Relaxed point defects in NaGaTe2 (I-42d)

Each is one defect in a periodic cell, named by the atoms that it adds and removes. Nearby atoms may have rearranged, and its site needn't be the most stable one. Unless it was free, the lattice is the bulk crystal's, which may come from another functional.

One Na vacancy (Ga12Na11Te24, charge -1), relaxed in r2SCAN:
47
Lattice="-3.5762 -10.7287 5.2977 -10.7287 3.5762 5.2977 -10.7287 -3.5762 -5.2977" pbc="T T T"
Ga -14.324 -3.492 -2.744
Te -12.258 -9.277 -1.522
Te -16.065 -4.963 -1.429
Te -9.005 -5.026 -1.437
Te -12.52 -2.188 -1.328
Te -5.527 -2.242 -1.347
Na -14.19 -7.206 -0.239
Ga -17.858 -3.608 -0.069
Ga -10.714 -3.609 -0.042
Ga -3.703 -3.6 0.01
Na -7.276 -7.163 0.109
Te -12.108 -12.708 0.894
Te -2.328 -1.543 0.923
Te -16.416 -8.825 1.263
Te -19.179 -5.398 1.305
Te -12.098 -5.426 1.283
Te -16.479 -1.812 1.27
Te -9.359 -1.788 1.331
Te -4.981 -5.393 1.462
Te -9.279 -9.107 1.568
Na -21.403 -3.288 1.864
Na -14.378 -11.011 2.151
Ga -17.972 -0.022 2.513
Na -14.288 -3.622 2.562
Ga -10.763 -7.236 2.675
Ga -17.758 -7.101 2.681
Na -7.192 -3.56 2.694
Ga -10.785 -0.035 2.698
Ga -3.492 -7.169 2.765
Na -6.877 -10.84 3.29
Te -12.647 -8.627 3.889
Te -8.967 -5.774 3.938
Te -19.546 -8.513 3.951
Te -12.593 -1.444 4.03
Te -16.066 -5.685 4.077
Te -9.15 1.323 4.239
Te -5.146 -8.48 4.354
Na -17.867 -10.727 5.287
Ga -21.35 -7.154 5.287
Ga -14.313 -7.194 5.344
Ga -7.145 -7.074 5.331
Na -10.71 -10.617 5.352
Na -10.718 -3.606 5.411
Te -15.749 -8.948 6.686
Te -12.895 -5.426 6.686
Te -8.621 -8.72 6.781
Na -10.985 -7.051 8.582

One Ga vacancy (Ga11Na12Te24, charge -3), relaxed in r2SCAN:
47
Lattice="-3.5762 -10.7287 5.2977 -10.7287 3.5762 5.2977 -10.7287 -3.5762 -5.2977" pbc="T T T"
Na -10.775 -3.565 -4.637
Ga -14.533 -3.557 -2.614
Na -10.823 -6.821 -1.806
Te -5.231 -2.286 -1.299
Te -12.5 -9.362 -1.229
Te -8.753 -4.762 -1.059
Te -12.808 -2.479 -1.109
Ga -18.012 -3.547 -0.061
Na -14.448 -7.056 -0.037
Ga -10.697 -10.783 0.067
Na -7.177 -0.268 0.087
Te -11.92 -5.624 1.021
Te -9.697 -1.551 1.028
Te -16.423 -1.782 1.1
Te -9.215 -9.023 1.337
Te -4.946 -5.468 1.35
Te -12.001 -12.492 1.548
Te -16.474 -9.019 1.464
Te -19.368 -5.21 1.505
Te -2.28 -1.916 1.572
Na -7.6 -3.702 1.746
Na -13.835 -3.416 1.859
Ga -10.699 0.217 2.545
Ga -10.784 -7.257 2.582
Ga -17.882 -7.102 2.613
Ga -17.747 -0.176 2.705
Na -7.181 -10.617 3.047
Na -14.197 -11.118 3.463
Te -15.892 -5.682 3.654
Te -5.788 -1.472 3.683
Te -8.881 -5.773 3.838
Te -12.486 -1.329 3.837
Te -19.699 -8.555 3.898
Te -5.197 -8.565 4.143
Te -9.09 1.601 4.11
Te -12.41 -8.601 4.173
Na -17.819 -3.618 4.966
Na -17.764 -10.658 5.136
Na -10.618 -3.461 5.135
Ga -14.282 -7.078 5.214
Ga -7.111 -7.106 5.253
Ga -14.21 -0.113 5.358
Te -8.587 -9.028 6.318
Te -12.836 -5.295 6.527
Te -15.805 -8.673 6.635
Na -10.738 -7.281 7.77
Ga -14.219 -3.61 7.981

One Ga vacancy (Ga11Na12Te24, charge -2, atomic moments summing to 0.6 μB), relaxed in r2SCAN:
47
Lattice="-3.5762 -10.7287 5.2977 -10.7287 3.5762 5.2977 -10.7287 -3.5762 -5.2977" pbc="T T T"
Na -10.739 -3.531 -4.563
Ga -14.527 -3.717 -2.552
Na -10.756 -6.921 -1.891
Te -5.207 -2.274 -1.267
Te -12.557 -9.389 -1.232
Te -8.791 -4.757 -1.042
Te -12.747 -2.695 -0.993
Na -14.553 -7.201 0.027
Ga -18.039 -3.578 -0.014
Ga -10.738 -10.721 0.119
Te -12.064 -5.529 0.923
Te -9.533 -1.454 0.956
Te -16.491 -1.769 1.144
Te -9.189 -8.901 1.249
Te -4.908 -5.491 1.316
Te -19.387 -5.264 1.53
Te -2.24 -1.951 1.549
Te -16.531 -9.121 1.557
Te -12.007 -12.396 1.673
Na -7.446 -3.589 1.685
Na -14.039 -3.464 2.024
Ga -10.586 -7.037 2.491
Ga -10.633 0.213 2.507
Ga -17.899 -7.133 2.664
Ga -17.764 -0.123 2.762
Na -14.297 -11.043 3.552
Te -15.912 -5.668 3.644
Te -12.468 -1.337 3.739
Te -12.462 -8.409 3.769
Te -5.786 -1.542 3.793
Te -8.811 -5.669 3.89
Te -5.286 -8.651 4.125
Te -19.661 -8.521 4.078
Te -9.13 1.566 4.181
Na -17.761 -3.545 4.873
Na -10.736 -10.751 5.026
Na -17.793 -10.801 5.108
Ga -14.24 -7.037 5.141
Na -10.695 -3.451 5.185
Ga -7.159 -7.2 5.312
Ga -14.157 -0.144 5.323
Te -15.711 -8.785 6.43
Te -8.633 -9.009 6.566
Te -12.828 -5.357 6.588
Na -17.834 -7.167 7.987
Ga -14.278 -3.673 8.001
Na -10.731 -7.208 8.084

One interstitial Na atom (Ga12Na13Te24, charge +1), relaxed in r2SCAN:
49
Lattice="-3.5762 -10.7287 5.2977 -10.7287 3.5762 5.2977 -10.7287 -3.5762 -5.2977" pbc="T T T"
Ga -14.131 -3.359 -2.763
Na -10.746 -7.341 -2.459
Te -12.297 -2.088 -1.411
Te -8.885 -5.133 -1.254
Te -12.491 -9.538 -1.111
Te -5.594 -2.148 -1.107
Na -14.325 -7.007 -0.971
Ga -17.909 -3.448 -0.079
Ga -10.778 -3.728 -0.002
Ga -3.656 -3.471 0.111
Na -6.956 -7.269 0.61
Na -7.37 0.023 0.849
Na -7.291 -3.721 0.891
Te -16.416 -8.724 1.014
Te -12.27 -5.624 1.079
Te -12.039 -12.73 1.22
Te -19.323 -5.333 1.166
Te -9.312 -9.128 1.322
Te -16.406 -1.841 1.332
Te -2.111 -1.775 1.404
Te -4.828 -5.165 1.742
Te -9.627 -2.092 1.778
Na -14.073 -10.542 2.079
Ga -10.832 -7.342 2.505
Ga -17.872 -7.098 2.546
Na -14.226 -3.703 2.604
Ga -17.857 -0.118 2.661
Ga -10.893 0.08 2.694
Na -7.261 -10.801 2.965
Te -8.829 -5.86 3.477
Te -5.512 -1.07 3.552
Te -19.587 -8.655 3.77
Te -5.31 -8.575 3.804
Te -8.956 1.477 3.802
Te -16.153 -5.721 3.949
Te -12.713 -1.287 4.002
Te -12.485 -8.656 4.072
Na -7.23 -3.424 4.259
Na -10.698 -3.554 4.692
Ga -7.05 -7.047 5.056
Na -17.819 -10.768 5.224
Ga -14.34 -7.159 5.2
Ga -21.297 -7.386 5.268
Te -12.86 -5.252 6.302
Te -8.394 -8.814 6.414
Te -15.774 -8.85 6.63
Na -10.751 -7.081 7.66
Ga -14.129 -3.656 7.917
Na -14.337 -7.179 10.512

One interstitial Ga atom (Ga13Na12Te24, charge +1), relaxed in r2SCAN:
49
Lattice="-3.5762 -10.7287 5.2977 -10.7287 3.5762 5.2977 -10.7287 -3.5762 -5.2977" pbc="T T T"
Na -10.822 -3.601 -4.947
Ga -14.345 -3.742 -2.597
Ga -7.119 -3.634 -2.523
Na -10.58 -7.384 -1.712
Te -12.441 -2.292 -1.472
Te -16.235 -5.033 -1.285
Te -5.429 -2.106 -1.187
Te -8.729 -4.997 -0.973
Te -12.845 -9.532 -0.896
Na -14.228 -0.119 -0.119
Ga -18.048 -3.574 -0.003
Ga -10.697 -3.561 0.006
Ga -10.826 -10.887 0.12
Na -14.493 -7.047 0.379
Te -9.415 -8.892 1.1
Te -4.718 -5.49 1.246
Te -16.586 -1.747 1.234
Te -19.524 -5.384 1.289
Te -16.611 -9.063 1.389
Te -12.087 -5.297 1.392
Te -9.389 -1.752 1.415
Te -12.169 -12.54 1.624
Te -2.1 -2.06 1.598
Na -6.972 -3.596 2.095
Na -14.43 -3.541 2.424
Ga -10.728 0.22 2.534
Ga -18.086 -7.215 2.573
Ga -10.625 -7.119 2.614
Na -14.312 -10.584 2.803
Te -12.731 -1.177 3.538
Te -16.144 -5.756 3.685
Te -8.688 -5.833 3.78
Te -5.465 -8.835 3.871
Te -12.432 -8.432 3.966
Te -9.014 1.536 3.969
Te -19.746 -8.625 4.066
Na -10.451 -3.351 4.17
Ga -14.292 -6.978 5.125
Ga -14.268 0.11 5.24
Na -10.85 -10.686 5.346
Ga -7.111 -7.321 5.267
Na -17.644 -3.749 5.506
Te -15.665 -8.836 6.363
Te -12.803 -5.195 6.436
Te -8.525 -9.092 6.597
Ga -12.328 -2.007 6.557
Na -18.074 -7.299 7.615
Na -10.71 -7.154 7.751
Ga -14.337 -3.819 8.084
